Relaxed crystal structures

NaHf2ZrN4 (R3m), relaxed in r2SCAN:
{"group": "R3m", "cell": {"a": 3.237, "c": 32.91}, "sites": [["Na", "3a", 0, 0, 0], ["Hf", "3a", 0, 0, 0.2499], ["Hf", "3a", 0, 0, 0.5001], ["Zr", "3a", 0, 0, 0.7502], ["N", "3a", 0, 0, 0.1282], ["N", "3a", 0, 0, 0.3862], ["N", "3a", 0, 0, 0.6129], ["N", "3a", 0, 0, 0.8728]]}

Hf4Zr4N5 (Pmm2), relaxed in r2SCAN:
{"group": "Pmm2", "cell": {"a": 4.566, "b": 4.49, "c": 9.272}, "sites": [["Hf", "1a", 0, 0, 0.2457], ["Hf", "1a", 0, 0, 0.7602], ["Zr", "1d", 0.5, 0.5, 0.2592], ["Zr", "1d", 0.5, 0.5, 0.7481], ["Hf", "1b", 0, 0.5, 0.0138], ["Zr", "1c", 0.5, 0, 0.9895], ["Zr", "1b", 0, 0.5, 0.4907], ["Hf", "1c", 0.5, 0, 0.5166], ["N", "1a", 0, 0, 0.0036], ["N", "1d", 0.5, 0.5, 0.0052], ["N", "1d", 0.5, 0.5, 0.5037], ["N", "1b", 0, 0.5, 0.2457], ["N", "1c", 0.5, 0, 0.7532]]}
